Relaxed structures from a DFT study of As on Si's site next to N on O's site in SiO2 (P3221)

They can include metastable forms, forms that only their symmetry keeps from distorting, and reference structures, such as a clean host or a free molecule. Many lattices were held, and may come from another functional. Learned potentials proposed many of the starting structures, and made any amorphous part.

A supercell with the defect (1 As, 1 N, 47 O and 23 Si atoms, charge +1, net moment 1 μB), relaxed in r2SCAN:
72
Lattice="0 -8.5203 -5.416 0 8.5203 -5.416 9.8384 0 -5.416" pbc="T T T"
O 8.17 0.607 -13.814
O 8.745 3.104 -13.268
O 6.301 -1.143 -13.242
Si 9.676 -4.266 -12.634
Si 7.249 0.018 -12.627
Si 9.67 4.25 -12.619
O 8.735 -3.111 -12.007
O 6.308 1.169 -11.999
O 8.741 5.409 -11.992
O 3.237 -0.612 -11.473
O 8.184 -0.597 -11.461
O 5.683 3.657 -11.437
Si 3.761 -1.994 -10.827
Si 8.691 -1.995 -10.841
Si 6.233 2.257 -10.808
Si 8.691 6.529 -10.828
O 7.69 -6.015 -10.195
O 5.231 -1.759 -10.201
O 2.775 2.534 -10.199
O 7.687 2.513 -10.17
O 7.704 -2.481 -9.651
O 0.318 1.763 -9.672
O 5.222 1.751 -9.657
O 7.686 6.016 -9.66
O 2.772 -2.486 -9.645
Si 8.691 -6.524 -9.033
Si 1.301 -2.277 -9.02
Si 6.235 -2.242 -9.036
Si 3.76 2.007 -9.031
Si 8.688 1.988 -9.011
Si 6.261 6.258 -8.975
O 0.762 -3.662 -8.402
O 5.688 -3.627 -8.384
O 3.21 0.616 -8.409
O 8.175 0.581 -8.409
O 5.637 4.893 -8.417
O 3.888 -5.515 -7.873
O 1.372 -1.179 -7.82
O 6.273 -1.151 -7.843
O 3.82 3.104 -7.847
O 8.745 3.088 -7.827
Si 4.802 -4.354 -7.264
Si 2.246 0.039 -7.263
Si 7.237 -0.002 -7.231
Si 4.748 4.257 -7.21
N 3.625 -3.16 -6.719
O 1.4 -7.339 -6.606
O 1.326 1.159 -6.589
O 6.307 1.165 -6.626
O 3.812 5.402 -6.572
O 5.711 3.657 -6.061
O 0.79 -4.846 -6.045
O 8.152 -0.611 -6.046
O 3.243 -0.488 -6.019
O 0.78 3.66 -6.037
Si 1.312 -6.24 -5.422
As 3.758 -1.977 -5.417
Si 1.294 2.272 -5.406
Si 6.242 2.262 -5.443
O 0.34 -1.779 -4.806
O 5.285 -1.656 -4.776
O 2.773 2.471 -4.795
O 0.308 6.773 -4.764
O 5.236 1.706 -4.303
O 0.312 1.761 -4.234
O 2.79 -2.528 -4.145
Si 3.779 1.923 -3.657
Si 1.246 -2.256 -3.569
O 0.769 -3.656 -2.962
O 3.239 0.539 -3.023
O 1.337 -1.137 -2.425
Si 2.307 0.004 -1.808

A supercell with the defect (1 As, 1 N, 47 O and 23 Si atoms, charge +1, net moment 1 μB), relaxed in HSE06:
72
Lattice="0 -8.5203 -5.416 0 8.5203 -5.416 9.8384 0 -5.416" pbc="T T T"
O 8.175 0.618 -13.804
O 6.308 -1.133 -13.254
O 8.75 3.114 -13.278
Si 9.682 -4.265 -12.634
Si 7.255 0.019 -12.628
Si 9.676 4.251 -12.621
O 8.745 -3.118 -11.998
O 6.317 1.162 -11.991
O 8.751 5.399 -11.979
O 3.244 -0.625 -11.483
O 8.187 -0.608 -11.472
O 5.684 3.646 -11.443
Si 3.758 -2.002 -10.827
Si 8.688 -1.999 -10.842
Si 6.228 2.252 -10.808
Si 8.688 6.523 -10.825
O 7.674 -6.016 -10.183
O 5.217 -1.763 -10.188
O 2.76 2.535 -10.187
O 7.67 2.514 -10.156
O 2.758 -2.489 -9.658
O 7.694 -2.48 -9.664
O 5.206 1.748 -9.671
O 0.303 1.765 -9.683
O 7.674 6.015 -9.67
Si 8.686 -6.517 -9.033
Si 1.299 -2.273 -9.019
Si 6.234 -2.238 -9.036
Si 3.756 2.012 -9.032
Si 8.683 1.996 -9.01
Si 6.259 6.263 -8.975
O 0.764 -3.652 -8.393
O 5.699 -3.618 -8.373
O 3.213 0.627 -8.399
O 8.183 0.592 -8.399
O 5.641 4.904 -8.407
O 3.899 -5.504 -7.883
O 6.285 -1.143 -7.853
O 3.829 3.112 -7.857
O 1.387 -1.176 -7.824
O 8.75 3.098 -7.835
Si 4.814 -4.355 -7.267
Si 2.255 0.038 -7.26
Si 7.247 -0.004 -7.231
Si 4.754 4.256 -7.21
N 3.637 -3.164 -6.712
O 1.41 -7.349 -6.594
O 1.336 1.148 -6.578
O 6.318 1.154 -6.617
O 3.82 5.391 -6.562
O 0.795 -4.858 -6.056
O 8.159 -0.624 -6.056
O 0.787 3.647 -6.053
O 5.716 3.644 -6.072
O 3.252 -0.499 -6.028
Si 1.307 -6.245 -5.421
As 3.754 -1.98 -5.413
Si 1.29 2.267 -5.406
Si 6.238 2.254 -5.444
O 0.327 -1.775 -4.796
O 5.272 -1.665 -4.768
O 2.759 2.472 -4.782
O 0.294 6.776 -4.748
O 5.219 1.704 -4.318
O 2.774 -2.529 -4.16
O 0.296 1.766 -4.247
Si 3.774 1.929 -3.658
Si 1.242 -2.248 -3.569
O 0.768 -3.641 -2.956
O 3.244 0.552 -3.013
O 1.347 -1.127 -2.434
Si 2.315 0.004 -1.806

A supercell with the defect (1 As, 1 N, 47 O and 23 Si atoms, charge +1, net moment 1 μB), relaxed in PBEsol:
72
Lattice="0 -8.5203 -5.416 0 8.5203 -5.416 9.8384 0 -5.416" pbc="T T T"
O 8.165 0.583 -13.832
O 6.278 -1.155 -13.225
O 8.729 3.086 -13.246
Si 9.669 -4.266 -12.633
Si 7.237 0.019 -12.627
Si 9.662 4.25 -12.619
O 8.72 -3.097 -12.024
O 6.29 1.186 -12.018
O 8.724 5.422 -12.01
O 3.235 -0.588 -11.454
O 8.176 -0.577 -11.443
O 5.679 3.683 -11.419
Si 3.766 -1.984 -10.826
Si 8.693 -1.988 -10.841
Si 6.237 2.267 -10.809
Si 8.695 6.536 -10.827
O 7.71 -5.999 -10.208
O 5.249 -1.744 -10.214
O 2.793 2.54 -10.213
O 7.707 2.527 -10.188
O 0.337 1.749 -9.655
O 2.794 -2.494 -9.625
O 7.722 -2.492 -9.635
O 5.242 1.744 -9.639
O 7.705 6.008 -9.642
Si 8.696 -6.532 -9.031
Si 1.305 -2.285 -9.017
Si 6.239 -2.243 -9.033
Si 3.764 2 -9.028
Si 8.694 1.984 -9.012
Si 6.261 6.252 -8.977
O 0.761 -3.685 -8.417
O 5.678 -3.643 -8.399
O 3.21 0.593 -8.425
O 8.174 0.562 -8.428
O 5.633 4.871 -8.435
O 3.872 -5.531 -7.851
O 1.35 -1.19 -7.803
O 6.26 -1.161 -7.823
O 3.803 3.09 -7.826
O 8.728 3.076 -7.809
Si 4.782 -4.347 -7.256
Si 2.239 0.036 -7.262
Si 7.234 0.001 -7.23
Si 4.74 4.258 -7.209
N 3.594 -3.154 -6.749
O 1.383 -7.327 -6.626
O 1.312 1.175 -6.606
O 6.296 1.182 -6.643
O 3.797 5.417 -6.587
O 0.787 -4.826 -6.026
O 8.155 -0.588 -6.028
O 3.235 -0.467 -6.001
O 0.781 3.685 -6.021
O 5.71 3.681 -6.042
Si 1.315 -6.236 -5.421
As 3.762 -1.985 -5.433
Si 1.301 2.282 -5.406
Si 6.248 2.272 -5.442
O 0.357 -1.767 -4.823
O 5.307 -1.648 -4.797
O 2.794 2.485 -4.811
O 0.33 6.779 -4.781
O 5.257 1.698 -4.285
O 0.333 1.755 -4.219
O 2.809 -2.546 -4.128
Si 3.783 1.916 -3.658
Si 1.251 -2.266 -3.574
O 0.762 -3.679 -2.984
O 3.236 0.518 -3.041
O 1.326 -1.155 -2.408
Si 2.301 0.004 -1.809

A supercell with the defect (1 As, 1 N, 47 O and 23 Si atoms, charge +1, net moment 1 μB), relaxed in RPBE:
72
Lattice="0 -8.5203 -5.416 0 8.5203 -5.416 9.8384 0 -5.416" pbc="T T T"
O 8.163 0.566 -13.845
O 6.268 -1.168 -13.207
O 8.709 3.078 -13.234
Si 9.661 -4.264 -12.635
Si 7.232 0.018 -12.626
Si 9.65 4.25 -12.618
O 8.706 -3.085 -12.036
O 6.275 1.193 -12.03
O 8.705 5.431 -12.022
O 3.237 -0.569 -11.443
O 8.18 -0.556 -11.43
O 5.686 3.701 -11.411
Si 3.771 -1.976 -10.827
Si 8.698 -1.979 -10.841
Si 6.242 2.273 -10.81
Si 8.698 6.543 -10.828
O 7.723 -5.994 -10.221
O 5.265 -1.735 -10.226
O 7.723 2.532 -10.201
O 2.807 2.551 -10.227
O 2.808 -2.501 -9.617
O 7.738 -2.499 -9.624
O 0.35 1.745 -9.64
O 5.257 1.739 -9.63
O 7.727 5.998 -9.626
Si 8.696 -6.538 -9.031
Si 1.308 -2.288 -9.022
Si 6.244 -2.252 -9.035
Si 3.768 1.997 -9.031
Si 8.696 1.978 -9.012
Si 6.272 6.242 -8.971
O 0.76 -3.697 -8.43
O 5.685 -3.667 -8.42
O 8.17 0.548 -8.436
O 3.209 0.579 -8.441
O 5.64 4.851 -8.443
O 3.86 -5.541 -7.834
O 1.334 -1.191 -7.799
O 6.244 -1.174 -7.811
O 3.788 3.083 -7.816
O 8.713 3.071 -7.802
Si 4.786 -4.352 -7.261
Si 2.231 0.041 -7.267
Si 7.222 0 -7.229
Si 4.734 4.258 -7.208
N 3.584 -3.152 -6.758
O 6.275 1.188 -6.653
O 1.363 -7.321 -6.633
O 1.3 1.187 -6.617
O 3.783 5.428 -6.6
O 0.783 -4.811 -6.017
O 8.15 -0.571 -6.015
O 3.24 -0.449 -5.998
O 0.775 3.702 -6.008
O 5.706 3.696 -6.028
Si 1.316 -6.229 -5.42
As 3.769 -1.977 -5.428
Si 1.303 2.29 -5.404
Si 6.248 2.276 -5.44
O 0.373 -1.758 -4.832
O 5.331 -1.641 -4.804
O 2.806 2.5 -4.817
O 0.346 6.789 -4.799
O 5.268 1.69 -4.27
O 0.348 1.744 -4.206
O 2.822 -2.559 -4.115
Si 3.784 1.912 -3.655
Si 1.252 -2.273 -3.571
O 3.228 0.505 -3.05
O 0.757 -3.696 -2.995
O 1.309 -1.165 -2.393
Si 2.29 0.004 -1.806
